Relaxed structures from a DFT study of these cases:
- pseudomorphic Zn on Zr(0001)
- Zn (P63/mmc)

They can include metastable forms and reference structures, such as a clean host or a free molecule. Learned potentials proposed many of the starting structures, and made any amorphous part.

Whole layers (ZnZr8, net moment 0.5 μB), relaxed in r2SCAN+rVV10 with the first 2 atoms held:
9
Lattice="3.2337 0 0 1.6168 2.8005 0 0 0 40" pbc="T T F"
Zr 0 0 2
Zr 3.234 1.867 4.569
Zr 1.62 2.799 7.171
Zr 3.239 1.864 9.742
Zr 1.623 2.797 12.3
Zr 3.241 1.863 14.881
Zr 1.624 2.796 17.443
Zr 3.241 1.863 19.998
Zn 1.623 2.796 22.164

Whole layers (ZnZr8, net moment 1 μB), relaxed in r2SCAN+rVV10 with the first 2 atoms held:
9
Lattice="3.2337 0 0 1.6168 2.8005 0 0 0 40" pbc="T T F"
Zr 0 0 2
Zr 3.234 1.867 4.569
Zr 4.848 2.797 7.17
Zr 3.229 1.861 9.743
Zr 4.844 2.793 12.301
Zr 3.225 1.857 14.874
Zr 4.841 2.79 17.445
Zr 3.223 1.855 19.985
Zn 1.607 0.922 22.145

Whole layers (ZnZr8), relaxed in PBEsol with the first 2 atoms held:
9
Lattice="3.1849 0 0 1.5924 2.7582 0 0 0 39.3964" pbc="T T F"
Zr 0 0 1.97
Zr 3.185 1.839 4.5
Zr 1.593 2.756 7.084
Zr 3.187 1.835 9.657
Zr 1.595 2.753 12.2
Zr 3.188 1.833 14.767
Zr 1.596 2.751 17.323
Zr 3.188 1.832 19.851
Zn 1.596 2.751 22.033

Whole layers (ZnZr8), relaxed in rev-vdW-DF2 with the first 2 atoms held:
9
Lattice="3.2066 0 0 1.6033 2.777 0 0 0 39.6648" pbc="T T F"
Zr 0 0 1.983
Zr 3.207 1.851 4.531
Zr 3.204 0.003 7.129
Zr 3.201 1.856 9.718
Zr 3.199 0.006 12.276
Zr 3.197 1.859 14.856
Zr 3.197 0.009 17.433
Zr 3.197 1.86 19.966
Zn 3.197 0.009 22.19

Whole layers (ZnZr8), relaxed in RPBE with the first 2 atoms held:
9
Lattice="3.2599 0 0 1.63 2.8232 0 0 0 40.324" pbc="T T F"
Zr 0 0 2.016
Zr 3.26 1.882 4.606
Zr 0 0 7.239
Zr 3.26 1.882 9.85
Zr 0 0 12.441
Zr 3.26 1.882 15.054
Zr 0 0 17.657
Zr 3.26 1.882 20.223
Zn 0 0 22.467

Whole layers (Zn2Zr8, net moment 1.1 μB), relaxed in r2SCAN+rVV10 with the first 2 atoms held:
10
Lattice="3.2337 0 0 1.6168 2.8005 0 0 0 40" pbc="T T F"
Zr 0 0 2
Zr 3.234 1.867 4.569
Zr 3.232 0.001 7.17
Zr 3.23 1.87 9.744
Zr 3.23 0.002 12.297
Zr 3.229 1.87 14.884
Zr 3.229 0.003 17.45
Zr 3.229 1.87 19.979
Zn 3.229 0.003 22.212
Zn 1.612 0.936 23.933

Whole layers (Zn2Zr8), relaxed in PBEsol with the first 2 atoms held:
10
Lattice="3.1849 0 0 1.5924 2.7582 0 0 0 39.3964" pbc="T T F"
Zr 0 0 1.97
Zr 3.185 1.839 4.5
Zr 3.181 0.005 7.085
Zr 3.177 1.849 9.656
Zr 3.174 0.013 12.198
Zr 3.172 1.855 14.773
Zr 3.171 0.017 17.314
Zr 3.171 1.856 19.854
Zn 3.171 0.016 22.08
Zn 3.172 1.855 23.851

Whole layers (Zn2Zr8), relaxed in rev-vdW-DF2 with the first 2 atoms held:
10
Lattice="3.2066 0 0 1.6033 2.777 0 0 0 39.6648" pbc="T T F"
Zr 0 0 1.983
Zr 3.207 1.851 4.531
Zr 3.206 0 7.13
Zr 3.205 1.851 9.718
Zr 4.808 2.776 12.274
Zr 3.205 1.85 14.864
Zr 4.808 2.776 17.423
Zr 3.205 1.85 19.97
Zn 4.808 2.776 22.219
Zn 3.205 1.85 24.064

Whole layers (Zn2Zr8, net moment 0.3 μB), relaxed in RPBE with the first 2 atoms held:
10
Lattice="3.2599 0 0 1.63 2.8232 0 0 0 40.324" pbc="T T F"
Zr 0 0 2.016
Zr 3.26 1.882 4.606
Zr 1.63 2.823 7.239
Zr 3.261 1.881 9.852
Zr 1.631 2.822 12.442
Zr 3.262 1.88 15.062
Zr 1.632 2.821 17.657
Zr 3.262 1.88 20.225
Zn 1.632 2.821 22.509
Zn 3.262 1.88 24.398

Whole layers (Zn2Zr8, net moment 1 μB), relaxed in r2SCAN+rVV10 with the first 2 atoms held:
10
Lattice="3.2337 0 0 1.6168 2.8005 0 0 0 40" pbc="T T F"
Zr 0 0 2
Zr 3.234 1.867 4.569
Zr 3.233 0.001 7.171
Zr 3.233 1.868 9.746
Zr 3.232 0.002 12.299
Zr 3.229 1.871 14.887
Zr 3.227 0.006 17.448
Zr 3.226 1.874 19.985
Zn 3.225 0.007 22.214
Zn 3.225 1.874 23.93

Whole layers (Zn3Zr8, net moment 1 μB), relaxed in r2SCAN+rVV10 with the first 2 atoms held:
11
Lattice="3.2337 0 0 1.6168 2.8005 0 0 0 40" pbc="T T F"
Zr 0 0 2
Zr 3.234 1.867 4.569
Zr 1.622 2.799 7.168
Zr 3.243 1.864 9.743
Zr 1.629 2.797 12.296
Zr 3.248 1.862 14.875
Zr 1.632 2.795 17.457
Zr 3.249 1.862 19.979
Zn 1.632 2.796 22.211
Zn 3.248 1.862 24.002
Zn 1.631 2.796 25.726

Whole layers (Zn3Zr8, net moment 1.1 μB), relaxed in r2SCAN+rVV10 with the first 2 atoms held:
11
Lattice="3.2337 0 0 1.6168 2.8005 0 0 0 40" pbc="T T F"
Zr 0 0 2
Zr 3.234 1.867 4.569
Zr 0.001 0.001 7.169
Zr 3.235 1.868 9.745
Zr 3.234 0.002 12.299
Zr 3.233 1.87 14.881
Zr 3.233 0.004 17.462
Zr 3.232 1.871 19.983
Zn 3.233 0.003 22.219
Zn 3.232 1.869 24.025
Zn 1.616 0.935 25.769

Whole layers (Zn3Zr8), relaxed in PBEsol with the first 2 atoms held:
11
Lattice="3.1849 0 0 1.5924 2.7582 0 0 0 39.3964" pbc="T T F"
Zr 0 0 1.97
Zr 3.185 1.839 4.5
Zr 0.003 0 7.085
Zr 3.191 1.839 9.659
Zr 0.009 0 12.197
Zr 3.197 1.839 14.773
Zr 0.013 0.001 17.327
Zr 3.199 1.839 19.848
Zn 0.014 0.001 22.078
Zn 3.199 1.839 23.904
Zn 0.014 0.001 25.678

Whole layers (Zn3Zr8), relaxed in rev-vdW-DF2 with the first 2 atoms held:
11
Lattice="3.2066 0 0 1.6033 2.777 0 0 0 39.6648" pbc="T T F"
Zr 0 0 1.983
Zr 3.207 1.851 4.531
Zr 1.604 2.773 7.13
Zr 3.208 1.843 9.72
Zr 1.605 2.766 12.274
Zr 3.209 1.838 14.864
Zr 1.607 2.762 17.434
Zr 3.211 1.835 19.965
Zn 1.607 2.761 22.218
Zn 3.21 1.835 24.096
Zn 1.607 2.761 25.939

Whole layers (Zn3Zr8, net moment 0.3 μB), relaxed in RPBE with the first 2 atoms held:
11
Lattice="3.2599 0 0 1.63 2.8232 0 0 0 40.324" pbc="T T F"
Zr 0 0 2.016
Zr 3.26 1.882 4.606
Zr 0.001 0 7.237
Zr 3.261 1.882 9.849
Zr 0.001 0 12.435
Zr 3.26 1.882 15.051
Zr 3.259 0 17.66
Zr 3.26 1.882 20.209
Zn 0.001 0 22.499
Zn 3.261 1.882 24.431
Zn 1.632 2.823 26.317

Whole layers (ZnZr8, net moment 2.1 μB), relaxed in r2SCAN+rVV10 with the first 2 atoms held:
9
Lattice="3.2337 0 0 1.6168 2.8005 0 0 0 40" pbc="T T F"
Zr 0 0 2
Zr 3.234 1.867 4.569
Zr 0 0 7.174
Zr 3.234 1.867 9.743
Zr 1.618 2.8 12.307
Zr 3.235 1.866 14.905
Zr 1.618 2.8 17.424
Zn 3.235 1.866 19.692
Zr 1.618 2.799 21.949

Whole layers (ZnZr8, net moment 2.1 μB), relaxed in r2SCAN+rVV10 with the first 2 atoms held:
9
Lattice="3.2337 0 0 1.6168 2.8005 0 0 0 40" pbc="T T F"
Zr 0 0 2
Zr 3.234 1.867 4.569
Zr 3.233 0 7.172
Zr 3.233 1.867 9.738
Zr 3.232 0.001 12.297
Zr 3.232 1.868 14.889
Zr 3.231 0.001 17.404
Zn 3.231 1.868 19.578
Zr 1.615 0.934 21.71

Whole layers (ZnZr8, net moment 0.8 μB), relaxed in PBEsol with the first 2 atoms held:
9
Lattice="3.1849 0 0 1.5924 2.7582 0 0 0 39.3964" pbc="T T F"
Zr 0 0 1.97
Zr 3.185 1.839 4.5
Zr 1.593 2.758 7.084
Zr 3.186 1.838 9.65
Zr 1.595 2.757 12.197
Zr 3.188 1.838 14.772
Zr 1.596 2.757 17.27
Zn 3.188 1.837 19.464
Zr 1.596 0.918 21.629

Whole layers (ZnZr8, net moment 0.8 μB), relaxed in rev-vdW-DF2 with the first 2 atoms held:
9
Lattice="3.2066 0 0 1.6033 2.777 0 0 0 39.6648" pbc="T T F"
Zr 0 0 1.983
Zr 3.207 1.851 4.531
Zr 3.206 0 7.13
Zr 3.205 1.852 9.711
Zr 3.205 0.001 12.273
Zr 3.205 1.852 14.867
Zr 3.205 0.001 17.375
Zn 3.206 1.852 19.596
Zr 1.603 0.926 21.79

Whole layers (ZnZr8, net moment 1.3 μB), relaxed in RPBE with the first 2 atoms held:
9
Lattice="3.2599 0 0 1.63 2.8232 0 0 0 40.324" pbc="T T F"
Zr 0 0 2.016
Zr 3.26 1.882 4.606
Zr 0 0.001 7.239
Zr 3.26 1.883 9.845
Zr 0.001 0.001 12.438
Zr 3.262 1.884 15.069
Zr 0.003 0.002 17.603
Zn 3.263 1.884 19.864
Zr 1.633 0.943 22.088
